Relaxed point defects in K2SnS3 (Pnma)

Each is one defect in a periodic cell, named by the atoms that it adds and removes. Nearby atoms may have rearranged, and its site needn't be the most stable one. Unless it was free, the lattice is the bulk crystal's, which may come from another functional.

One S vacancy (K24S35Sn12, charge +2), relaxed in r2SCAN:
71
Lattice="0 -12.0232 0 -12.6069 0 0 0 0 -13.7531" pbc="T T T"
K -4.218 -11.02 -13.52
K -4.369 -6.996 -13.434
K -4.37 -3.021 -13.435
S -10.777 -11.02 -12.988
S -10.69 -6.994 -13.015
S -10.691 -3.024 -13.014
K -0.459 -8.719 -11.956
K -0.46 -1.304 -11.952
S -7.037 -7.247 -11.545
K -0.13 -5.011 -11.475
S -7.036 -2.776 -11.549
Sn -9.334 -7.053 -11.136
Sn -9.333 -2.967 -11.137
S -3.579 -9.04 -10.965
S -3.576 -0.985 -10.965
S -3.531 -5.011 -10.914
Sn -10.704 -11.02 -10.693
Sn -2.787 -11.023 -9.712
S -9.773 -5.008 -9.717
S -9.724 -9.064 -9.594
S -9.716 -0.95 -9.597
Sn -3.038 -7.015 -9.464
Sn -3.036 -3.011 -9.463
S -0.331 -11.026 -9.426
S -0.745 -7.118 -9.07
K -6.468 -5.006 -9.101
S -0.741 -2.91 -9.07
K -6.397 -9.043 -8.808
K -6.395 -0.983 -8.813
S -3.87 -11.023 -7.672
S -4.394 -6.998 -7.583
S -4.391 -3.022 -7.582
K -10.663 -6.999 -7.204
K -10.66 -3.015 -7.206
K -10.551 -11.019 -7.035
K -1.906 -5.011 -6.557
K -1.846 -8.901 -6.477
K -1.84 -1.119 -6.482
S -8.155 -5.008 -6.152
S -8.092 -9.019 -6.083
S -8.093 -0.996 -6.084
S -11.803 -9.002 -4.812
S -11.852 -5.005 -4.826
S -11.803 -1.01 -4.814
K -6.134 -6.964 -4.569
K -6.136 -3.044 -4.571
K -6.183 -11.019 -4.457
Sn -9.536 -8.99 -4.255
Sn -9.573 -5.006 -4.312
Sn -9.537 -1.026 -4.255
S -2.889 -11.021 -4.101
S -2.83 -6.992 -4.047
S -2.827 -3.026 -4.048
S -9.109 -11.02 -2.792
S -9.085 -6.986 -2.819
S -9.082 -3.028 -2.82
Sn -3.338 -9.007 -2.644
Sn -3.338 -1.012 -2.644
Sn -3.265 -5.007 -2.546
K -12.478 -11.018 -2.367
K -12.447 -6.99 -2.325
K -12.445 -3.02 -2.321
S -5.588 -9.002 -2.009
S -5.54 -5.007 -2.023
S -5.587 -1.012 -2.008
S -1.861 -9.027 -0.852
S -1.86 -0.986 -0.851
S -1.822 -5.006 -0.718
K -8.369 -8.973 -0.347
K -8.185 -5.007 -0.283
K -8.371 -1.041 -0.345

One S vacancy (K24S35Sn12, charge -2), loosely relaxed in r2SCAN:
71
Lattice="0 -12.0232 0 -12.6069 0 0 0 0 -13.7531" pbc="T T T"
K -4.38 -11.016 -13.424
K -4.378 -7.011 -13.418
K -4.385 -2.999 -13.417
S -10.732 -11.03 -13.146
S -10.791 -7.015 -13.028
S -10.79 -3.018 -13.028
S -7.084 -11.025 -11.669
K -0.212 -9.034 -11.598
S -7.101 -7.028 -11.621
K -0.223 -5.012 -11.559
S -7.103 -2.991 -11.612
K -0.213 -0.995 -11.594
Sn -9.374 -11.023 -11.239
Sn -9.392 -7.017 -11.169
Sn -9.396 -3.014 -11.166
S -3.592 -9.021 -10.91
S -3.586 -5.007 -10.906
S -3.594 -1.002 -10.908
S -9.929 -9.051 -9.776
S -9.933 -0.973 -9.777
S -9.908 -5.015 -9.717
Sn -3.045 -11.022 -9.465
Sn -3.055 -7.021 -9.459
Sn -3.055 -2.999 -9.453
S -0.748 -11.022 -9.059
S -0.76 -7.023 -9.043
K -6.546 -5.007 -9.021
S -0.758 -3.002 -9.038
K -6.596 -9.023 -8.938
K -6.598 -0.994 -8.931
S -4.403 -11.019 -7.586
S -4.424 -7.012 -7.587
S -4.424 -3.001 -7.581
K -10.54 -11.024 -7.086
K -10.552 -7.076 -7.071
K -10.531 -2.92 -7.051
K -1.849 -5.012 -6.567
K -1.783 -9.019 -6.536
K -1.758 -0.997 -6.533
S -8.142 -5.002 -6.175
S -8.182 -8.977 -6.123
S -8.172 -1.01 -6.083
S -11.766 -8.99 -4.86
S -11.829 -5.001 -4.876
K -6.16 -11 -4.755
S -11.744 -1.01 -4.833
K -6.251 -7.019 -4.582
K -6.25 -2.997 -4.577
Sn -9.536 -5.012 -4.267
S -2.805 -11.016 -4.055
S -2.812 -3.001 -4.051
Sn -9.447 -9.253 -4.025
S -2.807 -7.01 -4.046
Sn -9.431 -0.76 -3.975
S -9.064 -6.901 -2.83
S -9.056 -3.14 -2.816
Sn -3.267 -9.014 -2.595
Sn -3.24 -5.002 -2.574
Sn -3.273 -0.998 -2.596
K -12.41 -11.009 -2.455
K -12.335 -7.032 -2.405
K -12.329 -2.98 -2.388
S -5.542 -9.028 -2.061
S -5.551 -0.966 -2.072
S -5.506 -5.005 -2.02
S -1.83 -9.015 -0.764
S -1.777 -5.005 -0.766
S -1.839 -0.994 -0.764
K -8.331 -8.962 -0.463
K -8.323 -1.074 -0.452
K -8.322 -5.023 -0.381

One S vacancy (K24S35Sn12, charge +1, atomic moments summing to 0.7 μB), loosely relaxed in r2SCAN:
71
Lattice="0 -12.0232 0 -12.6069 0 0 0 0 -13.7531" pbc="T T T"
K -4.203 -11.019 -13.49
K -4.364 -6.988 -13.438
K -4.366 -3.031 -13.437
S -10.686 -6.981 -13
S -10.686 -3.034 -13
S -10.696 -11.022 -12.933
K -0.424 -8.767 -11.9
K -0.428 -1.25 -11.896
S -7 -7.196 -11.651
S -6.998 -2.818 -11.646
K -0.097 -5.006 -11.436
Sn -9.289 -7.033 -11.133
Sn -9.288 -2.984 -11.133
S -3.643 -9.001 -10.949
S -3.52 -5.012 -10.924
S -3.646 -1.022 -10.948
Sn -10.646 -11.02 -10.602
S -9.715 -5.011 -9.709
Sn -2.871 -11.022 -9.627
S -9.653 -8.935 -9.579
S -9.647 -1.08 -9.579
S -0.39 -11.023 -9.476
Sn -3.061 -7.02 -9.478
Sn -3.06 -3.004 -9.477
K -6.444 -5.008 -9.17
S -0.767 -7.104 -9.043
S -0.766 -2.915 -9.044
K -6.416 -9 -8.862
K -6.413 -1.024 -8.862
S -4.09 -11.022 -7.629
S -4.406 -6.976 -7.582
S -4.403 -3.046 -7.579
K -10.66 -6.992 -7.219
K -10.655 -3.024 -7.223
K -10.566 -11.019 -7.081
K -1.905 -5.008 -6.581
K -1.889 -8.943 -6.532
K -1.884 -1.074 -6.535
S -8.103 -9.023 -6.077
S -8.15 -5.009 -6.139
S -8.103 -0.992 -6.077
S -11.824 -9.006 -4.81
S -11.856 -5.008 -4.808
S -11.823 -1.01 -4.811
K -6.13 -6.981 -4.59
K -6.131 -3.032 -4.591
K -6.162 -11.018 -4.501
Sn -9.553 -8.996 -4.26
Sn -9.574 -5.007 -4.307
Sn -9.553 -1.023 -4.26
S -2.861 -11.021 -4.088
S -2.814 -7.005 -4.055
S -2.812 -3.014 -4.055
S -9.117 -11.021 -2.794
S -9.088 -6.994 -2.82
S -9.087 -3.023 -2.819
Sn -3.322 -9.01 -2.632
Sn -3.261 -5.008 -2.57
Sn -3.321 -1.01 -2.633
K -12.454 -11.018 -2.33
K -12.425 -6.996 -2.294
K -12.426 -3.02 -2.293
S -5.538 -5.009 -2.059
S -5.576 -9.01 -2.019
S -5.575 -1.006 -2.018
S -1.849 -9.023 -0.834
S -1.85 -0.993 -0.834
S -1.824 -5.008 -0.74
K -8.391 -8.974 -0.327
K -8.189 -5.006 -0.275
K -8.391 -1.042 -0.325

One S vacancy (K24S35Sn12, charge -1, atomic moments summing to 0.6 μB), relaxed in r2SCAN:
71
Lattice="0 -12.0232 0 -12.6069 0 0 0 0 -13.7531" pbc="T T T"
K -4.381 -11.017 -13.421
K -4.38 -7.01 -13.411
K -4.383 -3.003 -13.407
S -10.712 -11.025 -13.151
S -10.779 -7.012 -13.036
S -10.779 -3.013 -13.036
S -7.08 -11.025 -11.664
K -0.21 -9.031 -11.588
S -7.101 -7.021 -11.623
S -7.101 -3.003 -11.618
K -0.21 -0.994 -11.585
K -0.22 -5.011 -11.55
Sn -9.37 -11.024 -11.231
Sn -9.391 -7.009 -11.168
Sn -9.392 -3.018 -11.167
S -3.584 -9.02 -10.907
S -3.578 -5.01 -10.898
S -3.583 -1 -10.904
S -9.923 -9.046 -9.771
S -9.921 -0.979 -9.77
S -9.907 -5.013 -9.712
Sn -3.04 -11.02 -9.465
Sn -3.053 -7.023 -9.453
Sn -3.052 -3.001 -9.45
S -0.747 -11.023 -9.035
K -6.557 -9.023 -9
S -0.759 -7.022 -9.019
K -6.522 -5.012 -9.043
S -0.758 -3.001 -9.019
K -6.553 -1 -9.001
S -4.409 -11.021 -7.588
S -4.429 -7.019 -7.582
S -4.428 -3.002 -7.579
K -10.575 -11.019 -7.14
K -10.58 -7.066 -7.105
K -10.57 -2.943 -7.099
K -1.878 -5.011 -6.564
K -1.822 -9.02 -6.542
K -1.814 -1 -6.543
S -8.146 -5.004 -6.172
S -8.163 -8.999 -6.113
S -8.161 -1.002 -6.099
S -11.832 -5.006 -4.851
K -6.084 -11.009 -4.767
S -11.766 -9.011 -4.81
S -11.759 -0.997 -4.802
K -6.199 -7.004 -4.6
K -6.198 -3.006 -4.597
Sn -9.543 -5.004 -4.282
Sn -9.463 -9.21 -4.098
Sn -9.46 -0.79 -4.082
S -2.788 -11.016 -4.047
S -2.809 -7.011 -4.045
S -2.806 -3 -4.045
S -9.063 -6.939 -2.842
S -9.06 -3.074 -2.84
Sn -3.28 -9.013 -2.592
Sn -3.246 -5.004 -2.573
Sn -3.279 -0.999 -2.595
K -12.462 -11.016 -2.367
K -12.371 -7.019 -2.345
K -12.367 -2.991 -2.338
S -5.563 -9.035 -2.088
S -5.562 -0.97 -2.091
S -5.517 -5.006 -2.031
S -1.855 -9.007 -0.754
S -1.794 -5.004 -0.758
S -1.858 -1.002 -0.754
K -8.283 -8.948 -0.396
K -8.306 -5.009 -0.367
K -8.276 -1.074 -0.386

One Sn vacancy (K24S36Sn11, charge -4), loosely relaxed in r2SCAN:
71
Lattice="0 -12.0232 0 -12.6069 0 0 0 0 -13.7531" pbc="T T T"
K -8.662 -9.199 -13.733
K -4.154 -11.02 -13.618
K -4.471 -7.019 -13.451
K -4.479 -2.999 -13.457
S -10.993 -11.046 -13.307
S -10.842 -6.924 -12.921
S -10.86 -3.123 -12.929
S -7.156 -7.032 -11.773
S -7.172 -2.975 -11.794
K -12.564 -9.178 -11.388
K -12.6 -0.869 -11.406
K -0.142 -5.022 -11.276
S -5.804 -11.005 -11.14
S -3.373 -8.666 -11.063
Sn -9.431 -2.978 -11.056
S -3.416 -1.347 -11.051
Sn -9.417 -7.027 -11.041
S -3.412 -5.006 -10.91
Sn -3.722 -11.014 -9.823
S -9.832 -8.804 -9.574
S -9.742 -5 -9.628
S -9.848 -1.2 -9.59
Sn -2.963 -6.977 -9.459
Sn -2.969 -3.038 -9.456
K -6.411 -4.996 -9.364
S -1.369 -11.029 -9.163
K -6.667 -8.91 -9.074
K -6.67 -1.105 -9.103
S -0.725 -3.035 -8.753
S -0.724 -6.982 -8.741
S -4.673 -11.019 -7.613
S -4.47 -6.96 -7.647
S -4.472 -3.054 -7.641
K -10.541 -11.016 -7.481
K -10.621 -6.982 -7.164
K -10.618 -3.025 -7.171
K -2.123 -9.127 -6.725
K -2.125 -0.89 -6.726
K -1.911 -5.006 -6.528
S -8.129 -8.996 -6.119
S -8.148 -5.01 -6.09
S -8.127 -1.015 -6.129
K -6.073 -11.015 -4.771
K -6.05 -3.011 -4.757
S -11.789 -1 -4.758
S -11.793 -9.017 -4.75
K -6.047 -7.008 -4.747
S -11.804 -5.008 -4.602
Sn -9.513 -9.034 -4.254
Sn -9.509 -0.979 -4.262
Sn -9.503 -5.008 -4.194
S -2.724 -11.024 -4.113
S -2.704 -6.99 -4.112
S -2.705 -3.026 -4.113
S -8.914 -11.02 -2.854
S -8.972 -7.034 -2.782
S -8.964 -2.98 -2.79
Sn -3.25 -8.997 -2.677
Sn -3.264 -1.025 -2.679
Sn -3.217 -5.008 -2.629
K -12.407 -11.027 -2.181
S -5.544 -9.009 -2.235
S -5.518 -5.008 -2.201
S -5.558 -1.007 -2.245
K -12.303 -7.07 -2.076
K -12.306 -2.941 -2.077
S -1.866 -8.982 -0.826
S -1.845 -5.008 -0.761
S -1.886 -1.048 -0.823
K -8.374 -5.02 -0.239
K -8.688 -0.881 -0.066

One Sn vacancy (K24S36Sn11, charge -3, atomic moments summing to 0.6 μB), loosely relaxed in r2SCAN:
71
Lattice="0 -12.0232 0 -12.6069 0 0 0 0 -13.7531" pbc="T T T"
K -4.066 -11.02 -13.557
K -4.441 -7.006 -13.436
K -4.435 -3.016 -13.436
S -10.842 -11.061 -13.146
S -10.831 -7.111 -13.009
S -10.844 -2.906 -13.011
S -7.158 -7.015 -11.77
S -7.164 -2.998 -11.782
K -0.158 -5.012 -11.4
S -5.84 -11.001 -11.153
K -0.053 -9.112 -11.232
K -0.091 -0.929 -11.231
S -3.379 -8.679 -11.06
Sn -9.429 -7.067 -11.088
Sn -9.433 -2.936 -11.096
S -3.426 -1.332 -11.043
S -3.448 -5.005 -10.919
Sn -3.753 -11.01 -9.81
S -9.854 -5.001 -9.759
S -9.856 -8.814 -9.591
S -9.865 -1.197 -9.593
Sn -2.99 -6.968 -9.462
Sn -3.001 -3.045 -9.456
K -6.456 -5.005 -9.317
S -1.393 -11.024 -9.119
K -6.697 -8.92 -9.052
K -6.693 -1.086 -9.077
S -0.742 -6.955 -8.772
S -0.75 -3.062 -8.775
S -4.699 -11.016 -7.605
S -4.485 -6.966 -7.645
S -4.493 -3.052 -7.637
K -10.609 -11.016 -7.473
K -10.641 -6.974 -7.197
K -10.643 -3.042 -7.199
K -2.141 -9.11 -6.712
K -2.146 -0.909 -6.713
K -1.946 -5.01 -6.53
S -8.144 -9.013 -6.118
S -8.132 -5.011 -6.127
S -8.144 -1.001 -6.12
K -6.069 -11.016 -4.749
S -11.824 -9.02 -4.747
K -6.05 -7.023 -4.741
S -11.798 -5.012 -4.665
K -6.052 -3.002 -4.746
S -11.823 -0.996 -4.749
Sn -9.542 -9.024 -4.271
Sn -9.541 -0.987 -4.273
Sn -9.5 -5.01 -4.243
S -2.71 -11.022 -4.086
S -2.716 -7.001 -4.087
S -2.715 -3.022 -4.087
S -8.961 -11.017 -2.84
S -8.982 -7.027 -2.807
S -8.981 -2.99 -2.813
Sn -3.229 -1.018 -2.651
Sn -3.227 -9.003 -2.649
Sn -3.244 -5.01 -2.619
K -12.376 -11.022 -2.181
S -5.517 -9.017 -2.188
K -12.338 -7.022 -2.16
S -5.54 -5.01 -2.184
K -12.341 -3.003 -2.161
S -5.519 -1.002 -2.192
S -1.82 -8.968 -0.807
S -1.862 -5.01 -0.757
S -1.824 -1.053 -0.808
K -8.372 -5.017 -0.252
K -8.327 -0.89 -0.116
K -8.317 -9.188 -0.042

One interstitial S atom (K24S37Sn12, charge -2), loosely relaxed in r2SCAN:
73
Lattice="0 -12.0232 0 -12.6069 0 0 0 0 -13.7531" pbc="T T T"
K -4.376 -10.904 -13.588
K -4.313 -7.051 -13.461
K -4.387 -2.962 -13.282
S -10.767 -10.843 -13.083
S -10.721 -6.932 -13.047
S -10.89 -2.872 -12.975
S -7.001 -10.792 -11.938
S -6.997 -6.92 -11.802
K -0.421 -0.751 -11.801
K -0.189 -5.049 -11.556
S -7.396 -2.918 -11.587
K -0.154 -8.948 -11.377
Sn -9.252 -10.779 -11.297
Sn -9.264 -6.899 -11.208
S -3.754 -0.582 -11.178
S -3.488 -5.236 -11.018
S -3.541 -8.964 -10.943
Sn -9.715 -2.831 -10.91
S -9.768 -8.863 -9.78
Sn -2.541 -2.983 -9.837
S -9.739 -5.113 -9.657
S -9.464 -0.498 -9.69
Sn -3.148 -10.998 -9.556
Sn -3.123 -7.035 -9.467
K -6.318 -4.867 -9.28
S -11.735 -2.253 -9.291
K -6.302 -0.956 -9.332
K -6.488 -8.976 -9.232
S -0.857 -11.104 -8.978
S -0.865 -7.121 -8.812
S -0.227 -3.868 -8.584
S -4.028 -2.956 -7.915
S -4.49 -10.944 -7.625
S -4.564 -6.994 -7.609
K -10.702 -11.069 -7.254
K -10.732 -6.933 -7.219
K -10.326 -3.143 -6.871
K -2 -9.095 -6.593
K -1.778 -1.109 -6.647
K -2.12 -5.091 -6.506
S -8.157 -9.036 -6.202
S -8.014 -5.094 -6.063
S -8.047 -0.998 -6.127
K -6.004 -11.007 -4.779
K -5.963 -3.019 -4.78
S -11.804 -9.025 -4.727
K -5.999 -7.077 -4.725
S -11.716 -1.02 -4.684
S -11.708 -5.05 -4.607
Sn -9.505 -9.031 -4.319
Sn -9.419 -0.984 -4.25
Sn -9.413 -5.062 -4.198
S -2.648 -11.05 -4.082
S -2.678 -3.033 -4.07
S -2.626 -7.02 -4.031
S -8.935 -10.997 -2.837
S -8.918 -7.08 -2.82
S -8.889 -3.001 -2.815
Sn -3.228 -1.024 -2.653
Sn -3.152 -9.038 -2.634
Sn -3.19 -5.01 -2.584
K -12.32 -11.039 -2.201
S -5.452 -9.019 -2.244
S -5.513 -1.019 -2.2
K -12.308 -7.042 -2.137
S -5.48 -5.013 -2.145
K -12.296 -3.023 -2.138
S -1.784 -9.046 -0.754
S -1.828 -1.038 -0.813
S -1.801 -5.007 -0.731
K -8.174 -8.895 -0.404
K -8.323 -4.846 -0.222
K -8.332 -0.973 -0.226

One interstitial S atom (K24S37Sn12, charge -1, atomic moments summing to 0.7 μB), loosely relaxed in r2SCAN:
73
Lattice="0 -12.0232 0 -12.6069 0 0 0 0 -13.7531" pbc="T T T"
K -4.303 -10.992 -13.514
K -4.346 -7.075 -13.464
K -4.468 -3.012 -13.363
S -10.651 -10.844 -13.08
S -10.692 -6.957 -13.08
S -10.854 -2.869 -13.031
S -6.917 -10.81 -11.852
K -0.315 -0.683 -11.909
S -7.009 -6.901 -11.712
K -0.211 -5.054 -11.68
S -7.364 -2.952 -11.559
K -0.094 -8.934 -11.414
Sn -9.185 -10.796 -11.258
Sn -9.293 -6.903 -11.202
S -3.563 -5.216 -11.003
Sn -9.697 -2.839 -10.968
S -3.506 -0.74 -11.036
S -3.507 -8.988 -10.94
S -9.751 -8.875 -9.764
Sn -2.924 -3.012 -9.775
S -9.912 -5.078 -9.705
S -9.404 -0.543 -9.662
Sn -3.044 -10.943 -9.489
Sn -3.093 -7.04 -9.457
S -11.742 -2.068 -9.416
K -6.295 -0.951 -9.277
K -6.462 -8.983 -9.159
K -6.477 -4.929 -9.154
S -0.761 -11.017 -8.957
S -0.818 -7.017 -8.882
S -0.547 -3.515 -8.87
S -4.176 -3.007 -7.762
S -4.416 -10.981 -7.597
S -4.5 -7.008 -7.589
K -10.654 -11.058 -7.24
K -10.653 -7.019 -7.219
K -10.375 -3.13 -6.982
K -1.922 -9.033 -6.554
K -1.833 -1.051 -6.641
K -1.989 -5.092 -6.487
S -8.127 -9.038 -6.182
S -8.028 -5.089 -6.106
S -8.051 -1.016 -6.137
K -6.02 -11.016 -4.724
S -11.793 -9.032 -4.744
K -6.007 -7.076 -4.686
S -11.734 -5.054 -4.717
K -6.009 -3.031 -4.716
S -11.739 -1.026 -4.74
Sn -9.498 -9.034 -4.309
Sn -9.443 -5.059 -4.252
Sn -9.447 -1.001 -4.276
S -2.656 -11.053 -4.064
S -2.699 -3.041 -4.071
S -2.645 -7.029 -4.018
S -8.952 -11.018 -2.848
S -8.948 -7.055 -2.833
S -8.933 -3.024 -2.839
Sn -3.144 -9.05 -2.602
Sn -3.212 -5.021 -2.585
Sn -3.237 -1.034 -2.647
K -12.311 -11.054 -2.223
S -5.437 -9.049 -2.173
K -12.317 -7.035 -2.178
K -12.32 -3.032 -2.205
S -5.516 -1.024 -2.158
S -5.5 -5.033 -2.123
S -1.837 -1.058 -0.804
S -1.758 -9.06 -0.732
S -1.814 -5.013 -0.734
K -8.129 -8.904 -0.381
K -8.311 -4.868 -0.238
K -8.275 -0.967 -0.244

One interstitial K atom (K25S36Sn12, charge +1), relaxed in r2SCAN:
73
Lattice="0 -12.0232 0 -12.6069 0 0 0 0 -13.7531" pbc="T T T"
K -4.761 -3.006 -13.531
K -4.352 -11.009 -13.43
K -4.352 -7.026 -13.43
S -10.703 -11.011 -12.973
S -10.705 -7.028 -12.975
S -10.941 -3.007 -12.87
K -1.447 -3.006 -12.569
S -6.991 -11.027 -11.651
S -6.99 -7.011 -11.651
S -7.165 -3.006 -11.7
K -0.19 -9.02 -11.519
Sn -9.259 -7.035 -11.15
Sn -9.259 -10.998 -11.148
K -12.54 -5.297 -11.102
Sn -9.414 -3.01 -11.103
K -12.541 -0.717 -11.102
S -3.536 -9.018 -10.899
S -3.458 -4.998 -10.9
S -3.459 -1.017 -10.9
S -9.792 -9.015 -9.697
S -9.75 -5.036 -9.643
S -9.749 -0.98 -9.648
Sn -3.063 -10.997 -9.416
Sn -3.062 -7.042 -9.414
Sn -3.042 -3.008 -9.395
K -6.497 -9.018 -9.058
K -6.489 -4.987 -9.105
K -6.488 -1.026 -9.104
S -0.73 -3.008 -9.001
S -0.805 -10.926 -8.82
S -0.803 -7.114 -8.82
S -4.503 -11.054 -7.602
S -4.503 -6.982 -7.602
S -4.436 -3.007 -7.559
K -10.654 -10.999 -7.177
K -10.654 -7.036 -7.172
K -10.637 -3.006 -7.168
K -2.001 -9.018 -6.469
K -1.913 -5.031 -6.515
K -1.914 -0.984 -6.516
S -8.159 -9.019 -6.145
S -8.13 -5.014 -6.146
S -8.131 -0.998 -6.145
S -11.839 -9.019 -4.778
S -11.817 -5.029 -4.81
S -11.816 -0.982 -4.81
K -6.138 -3.005 -4.651
K -6.119 -10.998 -4.65
K -6.12 -7.038 -4.649
Sn -9.557 -9.013 -4.289
Sn -9.536 -5.016 -4.298
Sn -9.535 -0.998 -4.296
S -2.788 -11.013 -4.055
S -2.789 -7.022 -4.055
S -2.808 -3.006 -4.049
S -9.052 -11.019 -2.842
S -9.05 -7.012 -2.836
S -9.074 -3.009 -2.832
Sn -3.247 -9.018 -2.569
Sn -3.322 -5.027 -2.636
Sn -3.321 -0.985 -2.636
K -12.439 -3.005 -2.411
K -12.389 -11.002 -2.276
K -12.389 -7.033 -2.277
S -5.525 -9.018 -2.076
S -5.593 -5.029 -2.109
S -5.592 -0.982 -2.109
S -1.86 -5.104 -0.825
S -1.861 -0.908 -0.825
S -1.821 -9.017 -0.733
K -8.189 -9.019 -0.345
K -8.352 -5.027 -0.331
K -8.35 -0.986 -0.336

One interstitial Sn atom (K24S36Sn13, charge +4), loosely relaxed in r2SCAN:
73
Lattice="0 -12.0232 0 -12.6069 0 0 0 0 -13.7531" pbc="T T T"
K -4.795 -11.013 -13.561
K -4.237 -7.029 -13.485
K -4.278 -3.076 -13.532
S -10.508 -7.04 -12.99
K -1.6 -11.133 -12.713
S -11.168 -11.344 -12.461
S -11.102 -2.736 -12.55
K -0.325 -5.19 -11.867
S -7.114 -3.033 -11.683
S -7.185 -11.127 -11.622
S -6.845 -7.096 -11.481
K -12.584 -8.674 -11.264
Sn -9.125 -7.034 -11.121
S -3.552 -5.03 -10.983
Sn -9.298 -3.216 -11.04
S -3.618 -0.99 -11.023
Sn -9.354 -10.933 -10.944
S -3.36 -9.061 -10.921
Sn -12.054 -1.127 -10.79
Sn -2.966 -3.011 -9.696
Sn -3.02 -11.093 -9.555
S -9.799 -8.981 -9.583
S -9.795 -5.109 -9.618
S -0.519 -2.97 -9.519
S -9.894 -1.068 -9.536
S -0.563 -11.316 -9.408
Sn -3.019 -6.97 -9.42
K -6.424 -9.07 -8.884
S -0.737 -6.789 -8.946
K -6.4 -5.012 -8.941
K -6.327 -1.059 -8.837
S -4.043 -3.009 -7.668
S -4.403 -7.05 -7.58
S -4.116 -11.045 -7.548
K -10.532 -11.011 -7.062
K -10.601 -7.042 -7.11
K -10.538 -3.114 -7.082
K -1.877 -8.923 -6.468
K -1.813 -1.029 -6.451
K -1.907 -5.076 -6.428
S -8.096 -9.062 -6.088
S -8.094 -5.042 -6.106
S -8.066 -1.034 -6.1
S -11.8 -9.047 -4.856
S -11.792 -5.063 -4.864
S -11.748 -1.06 -4.899
K -6.109 -7.034 -4.596
K -6.167 -11.038 -4.497
K -6.155 -3.069 -4.522
Sn -9.535 -9.042 -4.261
Sn -9.528 -5.059 -4.274
Sn -9.499 -1.051 -4.254
S -2.86 -11.043 -4.091
S -2.798 -7.05 -4.098
S -2.871 -3.042 -4.139
S -9.137 -11.06 -2.764
S -9.089 -7.049 -2.802
S -9.102 -3.058 -2.773
Sn -3.332 -1.051 -2.676
Sn -3.273 -9.028 -2.645
Sn -3.235 -5.044 -2.645
K -12.501 -11.081 -2.537
K -12.445 -3.08 -2.483
K -12.4 -7.027 -2.406
S -5.533 -8.993 -2.063
S -5.489 -5.058 -2.061
S -5.583 -1.056 -2.042
S -1.769 -8.933 -0.864
S -1.798 -1.209 -0.935
S -1.773 -5.036 -0.841
K -8.13 -8.961 -0.396
K -8.007 -5.152 -0.389
K -8.311 -1.086 -0.336

One interstitial Sn atom (K24S36Sn13, charge +2), loosely relaxed in r2SCAN:
73
Lattice="0 -12.0232 0 -12.6069 0 0 0 0 -13.7531" pbc="T T T"
K -4.767 -11.06 -13.499
K -4.328 -3.06 -13.456
K -4.281 -7.036 -13.447
S -10.577 -7.002 -12.988
S -10.873 -11.015 -12.88
S -10.891 -2.94 -12.797
K -1.425 -11.085 -12.66
K -0.246 -5.152 -11.712
S -6.897 -7.071 -11.582
S -7.061 -2.997 -11.595
S -7.136 -11.153 -11.532
K -12.507 -8.739 -11.158
Sn -9.398 -10.975 -11.085
Sn -9.175 -7.029 -11.133
Sn -9.308 -3.155 -11.09
Sn -12.385 -1.272 -10.995
S -3.49 -1.003 -10.956
S -3.364 -9.071 -10.909
S -3.488 -5.046 -10.942
S -10.061 -1.071 -9.71
S -9.733 -8.996 -9.619
S -9.764 -5.093 -9.635
Sn -2.918 -3.036 -9.583
Sn -2.943 -11.074 -9.453
Sn -3.019 -7.02 -9.419
S -0.546 -3.062 -9.204
S -0.595 -11.164 -9.107
K -6.426 -9.093 -9.011
K -6.402 -5.016 -9.03
K -6.36 -1.053 -8.97
S -0.754 -6.901 -8.854
S -4.254 -11.057 -7.561
S -4.44 -7.068 -7.596
S -4.163 -3.028 -7.638
K -10.568 -11.03 -7.136
K -10.612 -7.039 -7.145
K -10.56 -3.084 -7.141
K -1.878 -9.004 -6.497
K -1.914 -5.063 -6.462
K -1.821 -1.037 -6.509
S -8.092 -9.05 -6.121
S -8.098 -5.042 -6.12
S -8.079 -1.041 -6.147
S -11.762 -1.057 -4.857
S -11.792 -9.033 -4.826
S -11.793 -5.039 -4.817
K -6.132 -11.047 -4.587
K -6.105 -7.035 -4.608
K -6.11 -3.064 -4.591
Sn -9.516 -9.039 -4.285
Sn -9.519 -5.048 -4.278
Sn -9.493 -1.039 -4.292
S -2.832 -11.049 -4.072
S -2.804 -7.04 -4.084
S -2.826 -3.049 -4.097
S -9.078 -11.057 -2.819
S -9.05 -7.046 -2.817
S -9.048 -3.036 -2.816
Sn -3.34 -1.052 -2.657
Sn -3.297 -9.032 -2.641
Sn -3.241 -5.042 -2.602
K -12.455 -11.068 -2.469
K -12.402 -3.057 -2.357
K -12.377 -7.014 -2.335
S -5.559 -9.029 -2.067
S -5.508 -5.048 -2.053
S -5.603 -1.054 -2.076
S -1.8 -8.93 -0.862
S -1.851 -1.168 -0.882
S -1.79 -5.032 -0.786
K -8.253 -9.03 -0.334
K -8.109 -5.068 -0.339
K -8.377 -1.042 -0.286
